Relaxed structures: amorphous In59Sn26Si8Ga7 oxide

A learned potential made each cell by melting and quenching, and DFT then relaxed it at 0 K.

A cell of the glass, with its volume free (Ga2In22O62Si3Sn10), relaxed in r2SCAN+rVV10:
99
Lattice="10.9057 0 0 0 10.9057 0 0 0 10.9057" pbc="T T T"
O 3.918 1.856 0.033
O 6.454 1.269 0.061
O 7.892 4.078 0.076
In 2.364 3.548 0.187
O 1.102 10.503 0.2
Sn 6.53 5.558 0.496
O 9.639 1.996 0.72
O 1.269 7.809 0.978
O 5.404 7.188 1.062
O 3.778 9.49 1.08
O 7.05 9.718 1.063
In 2.804 0.478 1.186
Sn 8.056 0.719 1.234
In 9.742 4.004 1.219
Ga 5.32 2.134 1.393
O 9.476 8.293 1.377
O 5.288 4.1 1.635
O 1.574 2.251 1.651
O 2.488 4.89 1.821
O 10.329 5.882 1.888
In 0.164 9.575 1.898
O 7.485 5.552 2.265
O 6.909 1.886 2.497
O 9.425 10.827 2.536
O 4.038 1.512 2.67
In 1.338 6.531 2.71
In 4.74 8.3 2.792
In 8.414 7.254 2.895
O 1.512 0.012 3.113
Sn 4.029 4.937 3.087
O 9.204 3.504 3.273
In 7.123 3.794 3.371
O 3.438 6.797 3.439
Sn 2.2 1.943 3.537
O 0.816 8.436 3.575
O 6.603 8.259 3.715
O 3.818 9.635 4.079
O 0.524 2.637 4.388
O 5.549 4.855 4.364
O 3.076 3.674 4.46
O 9.166 8.357 4.535
In 9.592 10.497 4.532
O 0.71 5.92 4.582
Si 9.86 3.014 4.674
Sn 1.877 9.622 4.719
O 7.971 6.141 5.039
O 9.159 1.617 5.182
O 2.811 1.034 5.277
O 5.463 1.317 5.403
O 7.245 3.305 5.505
Ga 4.412 10.685 5.532
In 1.292 4.311 5.626
Sn 7.25 8.425 5.619
In 9.939 6.482 5.712
O 9.989 4.135 5.838
O 0.314 10.403 5.811
O 8.012 10.374 5.913
Sn 7.331 1.369 6.116
Sn 6.594 5.105 6.144
In 4.005 2.698 6.261
O 5.605 9.488 6.34
O 2.866 9.717 6.532
O 0.56 7.78 6.744
O 6.072 7.006 6.786
O 1.861 2.892 7.038
O 3.01 6.692 7.078
O 8.67 7.891 7.084
O 4.872 4.405 7.22
In 1.854 0.71 7.289
In 4.301 8.238 7.357
O 0.701 5.407 7.483
In 10.252 9.216 7.628
O 3.919 1.134 7.731
Si 1.526 6.814 7.674
O 7.772 4.965 7.824
O 7.033 1.566 8.047
O 0.368 10.789 8.482
In 0.551 3.682 8.605
In 7.42 6.896 8.556
O 9.774 2.436 8.785
Si 4.722 4.6 8.901
In 7.861 3.239 9.077
O 1.484 7.252 9.232
O 3.972 9.103 9.24
In 5.22 1.373 9.273
O 6.9 8.84 9.272
O 3.199 4.474 9.394
O 5.673 3.417 9.477
O 5.527 5.926 9.498
O 9.937 8.233 9.507
O 1.414 2.116 9.738
Sn 10.664 1.036 10.094
In 2.29 8.78 10.393
O 0.271 4.637 10.506
O 9.065 10.752 10.484
O 8.03 6.75 10.589
Sn 8.409 8.853 10.671
In 10.704 6.705 10.787
In 5.427 8.95 10.755

A cell of the glass, with its volume free (Ga3In21O60Si3Sn9), relaxed in r2SCAN+rVV10:
96
Lattice="10.8197 0 0 0 10.8197 0 0 0 10.8197" pbc="T T T"
In 8.039 1.309 0.212
O 6.422 4.879 0.338
Ga 10.083 6.066 0.519
Sn 5.439 7.219 0.664
In 2.358 5.358 0.828
O 10.093 1.65 0.885
In 3.586 2.491 0.879
Sn 0.906 0.401 1.014
O 9.029 4.577 1.136
O 4.586 8.953 1.333
Sn 8.773 8.969 1.298
O 4.929 1.036 1.505
Si 7.481 4.301 1.459
O 7.462 10.495 1.46
O 7.217 7.606 1.574
O 7.337 2.691 1.689
O 0.584 5.076 1.945
O 9.786 7.323 1.865
O 3.704 4.174 2.032
O 1.608 2.062 2.131
O 10.354 10.001 2.099
In 10.538 3.2 2.205
O 4.66 6.652 2.424
O 2.16 10.263 2.432
O 6.919 4.933 2.853
O 1.53 7.844 2.937
In 5.833 10.731 2.993
In 3.488 8.406 3.095
Sn 4.788 4.956 3.495
In 0.192 6.421 3.522
Ga 0.655 9.478 3.531
In 7.163 7.111 3.586
In 2.461 1.096 3.79
O 5.495 8.804 3.923
In 7.393 2.797 3.989
O 9.407 3.143 3.971
O 7.154 0.791 4.308
O 5.393 3.234 4.332
O 9.001 6.21 4.402
O 4.313 0.574 4.45
O 3.226 5.666 4.51
O 0.766 0.231 4.64
O 8.126 8.751 4.617
O 0.653 4.836 4.83
O 5.845 6.116 4.877
O 0.1 8.323 5.115
O 2.991 8.852 5.282
O 2.325 2.522 5.458
In 9.575 4.477 5.661
Sn 2.355 4.541 5.812
In 7.8 10.415 5.845
In 4.596 2.039 5.891
In 4.938 8.393 5.883
Sn 9.111 7.589 5.951
O 7.539 3.86 6.313
Ga 1.497 8.69 6.341
In 0.456 1.453 6.375
O 9.22 0.861 6.57
Sn 6.012 5.341 6.731
O 4.302 3.941 6.834
O 10.092 6.159 6.869
O 7.373 6.894 6.913
O 6.021 9.832 7
O 4.555 6.809 7.109
O 6.522 1.491 7.157
O 10.131 3.181 7.215
O 0.939 10.231 7.336
O 8.85 8.977 7.398
O 4.122 0.842 7.697
Sn 8.345 2.363 7.749
O 1.891 4.849 7.716
O 1.719 7.638 7.837
Si 5.665 0.317 7.968
O 1.662 1.843 8.133
In 0.38 6.115 8.551
In 3.002 3.371 8.688
O 6.146 5.198 8.683
In 9.924 10.129 8.724
Sn 2.261 0.074 8.789
In 3.61 7.426 8.81
In 7.792 7.503 8.919
O 3.61 9.475 9.137
O 8.911 1.026 9.176
O 6.123 0.251 9.505
O 7.467 3.06 9.533
O 9.27 6.207 9.631
Si 6.162 4.017 9.747
O 5.92 7.918 9.704
O 4.804 3.143 9.864
O 8.843 8.982 10.149
O 0.707 10.286 10.052
O 0.933 6.383 10.503
O 2.192 3.606 10.555
O 3.826 6.386 10.564
O 2.786 0.781 10.666
In 4.651 10.43 10.791

A cell of the glass, with its volume free (Ga3In23O65Si3Sn10), relaxed in r2SCAN+rVV10:
104
Lattice="10.982 0 0 0 10.982 0 0 0 10.982" pbc="T T T"
O 0.766 6.577 0.043
O 0.938 2.064 0.31
O 3.74 6.146 0.334
Si 4.033 7.748 0.321
Sn 0.61 0.076 0.525
O 6.026 4.124 0.485
O 5.595 10.402 0.487
O 7.708 8.504 0.639
Si 8.392 7.066 0.931
O 2.925 8.741 0.927
O 4.335 1.729 0.982
In 6.384 1.841 1.223
Ga 0.489 8.005 1.203
In 10.271 2.939 1.273
In 1.985 5.43 1.254
O 5.322 7.787 1.344
Sn 3.689 10.668 1.261
In 2.612 2.58 1.824
O 7.506 6.016 1.834
O 9.728 7.368 1.842
O 10.279 0.914 1.945
In 5.299 5.727 1.851
O 0.596 9.596 2.087
O 2.043 0.559 2.203
In 6.462 9.523 2.257
O 0.885 3.918 2.385
O 7.386 0.464 2.472
O 3.628 4.541 2.507
O 8.752 3.206 2.58
O 1.461 6.988 2.665
O 4.481 10.344 3.111
O 6.347 2.863 3.259
Sn 0.152 10.956 3.484
In 7.738 4.77 3.558
O 3.855 7.301 3.813
O 7.053 8.269 3.845
Sn 8.034 1.763 3.876
O 5.8 5.535 3.946
In 9.203 7.704 3.882
O 9.575 9.722 3.871
O 2.974 2.452 3.988
Si 2.256 7.305 4.057
In 4.678 3.655 4.238
In 1.523 4.006 4.373
O 9.432 5.71 4.352
O 9.792 1.141 4.773
O 1.857 8.737 4.757
Sn 5.52 7.443 4.932
In 3.285 10.63 4.858
O 1.274 0.355 5.097
O 1.728 6.108 5.103
O 8.236 3.505 5.292
O 7.222 0.715 5.452
In 8.909 10.309 5.728
O 0.104 3.562 5.779
O 4.899 9.285 5.802
Ga 9.651 4.691 5.907
O 9.788 8.081 5.919
O 2.921 4.074 6.012
O 6.974 6.544 6.077
O 4.289 0.946 6.334
O 5.516 3.572 6.254
In 0.068 1.583 6.605
O 4.292 6.743 6.632
In 0.765 8.811 6.579
Sn 6.008 10.788 6.849
O 7.531 9.363 6.906
In 7.39 2.825 7.056
Sn 2.443 5.665 7.141
Sn 3.888 2.789 7.181
O 10.479 10.446 7.247
Sn 8.351 7.447 7.293
O 2.423 9.99 7.292
O 9.255 5.57 7.484
In 5.82 5.686 7.71
O 9.324 2.159 7.826
O 1.867 7.446 7.768
In 3.81 8.485 7.779
O 1.816 1.97 7.871
O 6.837 1.17 8.124
O 1.006 4.864 8.322
O 3.952 4.735 8.353
O 9.926 7.909 8.545
O 5.017 10.127 8.476
O 6.824 4.149 8.64
In 3.137 0.342 8.715
O 6.851 7.336 8.671
O 4.285 2.089 8.988
Sn 9.98 9.775 9.181
Ga 8.45 1.194 9.278
In 10.574 6.024 9.383
In 0.984 3.113 9.503
O 8.108 10.296 9.505
O 10.356 0.654 9.832
O 4.468 8.045 9.77
In 6.417 9.087 9.924
In 4.418 3.775 10.226
O 10.136 4.003 10.368
In 7.929 4.281 10.367
O 8.71 6.24 10.543
O 2.474 10.955 10.586
O 0.163 9.229 10.663
O 7.944 2.19 10.79
O 2.501 3.86 10.883

A cell of the glass, with its volume free (Ga2In22O62Si3Sn10), relaxed in r2SCAN+rVV10:
99
Lattice="10.8823 0 0 0 10.8823 0 0 0 10.8823" pbc="T T T"
O 3.865 6.424 0.096
Sn 7.573 7.351 0.097
O 1.306 7.556 0.234
O 3.873 0.529 0.523
In 1.043 0.756 0.497
O 10.083 4.264 0.584
O 4.842 3.402 0.759
O 9.487 6.98 0.843
Si 8.836 0.586 1.057
O 10.073 1.666 1.124
O 2.05 2.541 1.073
In 4.907 9.647 1.12
Ga 6.566 4.012 1.167
O 6.766 8.759 1.219
O 1.651 5.182 1.286
O 6.965 5.86 1.314
In 10.753 8.709 1.437
O 9.115 9.959 1.605
Sn 2.74 6.872 1.73
Sn 3.799 2.025 1.902
O 1.066 10.317 2.035
O 7.72 1.072 2.135
O 3.508 8.647 2.169
In 0.515 3.606 2.292
O 7.564 3.711 2.707
In 8.548 5.69 2.658
O 3.928 5.799 2.94
O 1.149 7.684 2.928
In 7.477 9.783 3.009
O 5.513 10.567 3.049
O 10.36 5.148 3.346
O 4.915 2.707 3.4
O 3.066 0.824 3.463
O 8.385 7.845 3.595
In 2.231 9.61 3.557
O 10.872 2.087 3.683
In 8.794 1.814 3.818
O 2.115 3.513 3.894
O 8.677 10.698 4.492
Sn 4.87 0.952 4.561
In 6.531 3.838 4.632
Sn 3.31 4.938 4.553
O 7.338 5.776 4.59
In 0.285 6.568 4.551
O 6.032 8.148 4.774
Si 7.456 7.348 4.862
Sn 1.589 1.835 4.963
O 6.628 1.769 5.137
O 8.598 3.35 5.212
O 1.279 10.747 5.189
O 3.466 8.876 5.306
O 2.149 6.24 5.436
O 0.305 8.315 5.566
O 4.818 4.47 5.709
Si 5.014 8.892 5.834
O 3.525 1.844 5.949
In 9.606 9.603 5.918
O 5.42 10.461 5.969
O 8.243 7.833 6.216
O 10.419 5.596 6.438
O 0.38 2.349 6.589
In 1.888 9.372 6.659
Sn 9.555 3.708 6.862
O 2.343 4.05 6.982
In 7.029 1.291 7.138
Ga 4.089 3.332 7.199
O 5.296 8.218 7.304
O 8.201 10.398 7.417
In 1.435 5.893 7.458
O 5.897 3.025 7.641
O 8.043 5.022 7.651
O 10.803 9.605 7.71
In 9.061 6.837 7.839
O 8.758 2.149 8.006
O 2.474 7.591 8.075
Sn 1.313 2.918 8.377
In 6.638 9.39 8.546
O 2.408 10.279 8.516
O 10.439 4.024 8.646
O 5.927 0.44 8.676
O 4.466 4.979 8.655
Sn 6.459 4.579 8.773
In 9.715 0.066 8.855
O 3.241 2.42 8.898
O 10.801 6.827 8.968
In 4.364 7.211 9.077
In 4.002 0.42 9.249
O 8.295 8.319 9.319
In 1.138 8.705 9.339
O 0.333 1.601 9.529
O 1.686 4.785 9.489
O 6.454 6.493 9.497
O 4.913 9.113 9.916
In 9.295 2.84 10.095
O 8.387 0.729 10.375
O 7.335 3.689 10.358
In 3.408 4.411 10.535
O 10.869 9.979 10.465
Sn 0.266 5.771 10.709

A cell of the glass, with its volume free (Ga3In23O65Si3Sn10), relaxed in r2SCAN+rVV10:
104
Lattice="11.0367 0 0 0 11.0367 0 0 0 11.0367" pbc="T T T"
In 6.345 3.174 0.089
Ga 9.278 4.212 0.061
O 0.089 4.572 0.063
O 6.018 5.932 0.215
O 9.604 10.474 0.432
O 7.569 8.327 0.702
O 7.426 1.475 0.795
Sn 0.477 10.21 0.929
O 9.9 2.582 1.06
In 1.072 3.016 1.14
In 4.078 5.767 1.229
O 2.4 9.291 1.152
In 0.346 6.341 1.325
Sn 7.701 6.443 1.297
In 3.911 10.983 1.266
O 7.847 4.257 1.362
O 5.727 10.087 1.385
O 1.427 0.897 1.54
O 4.964 3.845 1.532
O 2.123 5.099 1.652
In 7.795 10.172 1.695
O 9.482 6.475 2.29
Sn 8.289 2.467 2.406
O 3.8 1.764 2.486
O 0.22 9.561 2.756
O 8.801 0.594 2.868
Si 4.82 2.994 2.919
O 6.477 6.553 2.937
O 3.917 7.134 2.921
O 1.253 3.087 3.227
O 6.304 2.477 3.331
O 0.942 6.921 3.298
In 2.216 8.565 3.333
O 3.08 10.507 3.342
O 8.557 9.154 3.528
Sn 1.997 1.246 3.569
In 1.963 4.983 3.754
Si 5.331 7.29 3.808
O 4.067 3.967 3.996
Sn 10.035 10.59 4.08
In 9.87 7.368 4.19
O 5.525 8.876 4.187
O 8.603 3.075 4.272
O 0.388 0.826 4.675
O 6.158 0.333 4.919
O 10.467 5.431 5.043
In 7.281 9.602 5.1
In 4.235 10.53 5.112
O 10.636 9.053 5.227
O 3.132 1.357 5.265
O 5.106 6.664 5.305
O 8.111 6.971 5.428
Sn 7.27 1.887 5.465
In 8.512 4.83 5.5
O 2.663 8.797 5.453
O 8.796 0.353 5.574
O 2.413 5.485 5.649
O 6.516 3.859 6.029
In 4.481 4.749 5.971
In 0.668 5.79 6.652
Ga 2.457 2.071 6.775
O 8.818 2.795 6.79
In 0.977 9.129 6.799
In 10.25 1.27 6.917
In 4.045 7.929 6.89
O 4.726 9.904 7.034
O 0.814 2.862 7.068
O 7.532 9.34 7.09
O 0.866 0.073 7.372
O 3.633 3.407 7.375
O 10.752 7.548 7.36
O 6.461 1.647 7.528
In 7.753 7.252 7.495
O 8.266 5.266 7.686
O 4.175 6.032 7.663
Sn 7.35 3.464 8.01
O 2.39 8.34 8.247
O 3.087 1.151 8.351
O 9.052 0.138 8.476
Si 8.117 9.869 8.529
In 5.152 0.23 8.595
O 0.525 5.502 8.649
O 6.067 7.589 8.8
O 8.786 8.467 9.038
Ga 1.378 0.738 9.084
In 0.554 3.607 9.104
O 5.823 4.086 9.169
O 10.807 1.731 9.328
Sn 3.783 3.034 9.348
Sn 5.02 6.009 9.437
In 10.335 7.092 9.386
O 6.868 10.311 9.509
O 8.32 3.137 9.807
O 1.172 10.283 10.084
O 3.588 4.811 10.25
Sn 2.525 8.696 10.191
O 4.078 10.098 10.176
O 4.975 1.747 10.283
O 2.016 2.534 10.259
In 9.069 1.158 10.403
O 8.951 6.015 10.649
O 4.001 7.406 10.717
In 5.829 8.808 10.676
O 0.65 7.793 10.873

A cell of the glass, with its volume free (Ga3In23O65Si3Sn10), relaxed in r2SCAN+rVV10:
104
Lattice="10.8898 0 0 0 10.8898 0 0 0 10.8898" pbc="T T T"
O 0.8 0.683 0.03
O 3.677 0.811 0.196
O 8.127 1.188 0.216
In 2.127 2.508 0.159
Ga 5.642 7.997 0.233
O 3.658 8.456 0.318
O 0.156 3.309 0.454
In 10.483 8.393 0.738
O 5.176 6.034 0.879
In 10.057 1.593 1.046
In 3.078 6.463 1.039
In 2.259 10.168 0.977
Ga 7.217 2.577 1.074
In 0.276 5.165 1.208
In 7.619 10.24 1.36
O 5.49 3.312 1.642
O 1.068 7.132 1.598
O 2.253 4.68 1.827
O 0.555 9.716 2.127
In 4.468 1.259 2.186
O 2.432 1.983 2.163
O 8.687 3.008 2.215
O 6.074 8.704 2.172
O 8.92 8.721 2.27
O 6.613 1.007 2.401
O 3.572 10.271 2.615
O 7.752 5.569 2.746
O 9.26 0.516 2.773
O 10.349 5.761 3.016
O 3.114 7.24 3.054
In 5.828 4.915 3.198
Ga 1.157 7.053 3.476
In 7.437 7.768 3.508
Sn 4.439 8.76 3.541
In 2.625 3.457 3.597
Sn 7.953 1.924 3.738
Sn 10.158 9.789 3.668
Si 9.003 5.37 3.818
O 4.27 1.827 4.191
O 5.546 7.091 4.202
O 6.734 3.338 4.376
O 4.212 4.55 4.41
O 1.629 5.632 4.639
O 0.247 8.21 4.648
O 5.409 10.232 4.736
O 9.438 4.138 4.849
O 8.569 6.595 4.821
O 8.473 9.303 4.888
O 0.28 10.816 5.056
In 3.605 6.411 5.167
O 3.315 8.514 5.237
Si 4.511 0.644 5.263
O 1.499 2.914 5.321
O 8.284 1.074 5.463
Sn 0.474 4.549 5.885
O 3.083 0.326 5.962
In 1.73 9.549 6.067
In 5.708 3.331 6.27
O 6.479 5.311 6.261
In 9.28 7.892 6.308
In 7.022 10.416 6.287
In 10.12 1.038 6.429
O 5.55 1.201 6.387
O 10.182 5.972 6.741
In 8.447 4.707 6.962
In 2.31 1.906 7.111
O 10.449 3.028 7.114
O 7.149 8.398 7.091
O 4.025 6.417 7.171
O 3.834 3.298 7.297
O 7.475 3.005 7.511
O 1.545 5.112 7.524
O 0.955 0.287 7.622
O 1.757 8.161 7.645
Sn 5.993 6.671 7.704
O 9.137 10.79 7.903
O 7.883 6.242 8.322
O 9.932 8.336 8.258
Sn 3.306 4.919 8.434
O 6.675 10.768 8.437
In 0.394 6.653 8.573
O 3.596 10.288 8.672
Si 10.722 3.145 8.799
O 1.44 2.808 8.924
O 5.338 5.068 8.888
In 7.816 1.625 8.975
O 10.007 4.56 9.078
Sn 3.093 8.386 9.148
In 7.926 9.002 9.075
O 5.136 7.862 9.159
Sn 10.81 10.544 9.254
O 9.915 1.849 9.356
Sn 5.053 0.266 9.669
O 2.443 6.432 9.705
O 5.865 2.119 9.989
O 1.206 9.119 10.148
In 8.408 5.77 10.236
O 3.44 3.925 10.256
O 9.342 9.829 10.544
O 10.288 6.539 10.633
Sn 5.373 4.208 10.664
O 7.476 7.629 10.683
O 7.404 4.087 10.793
O 6.13 9.904 10.813
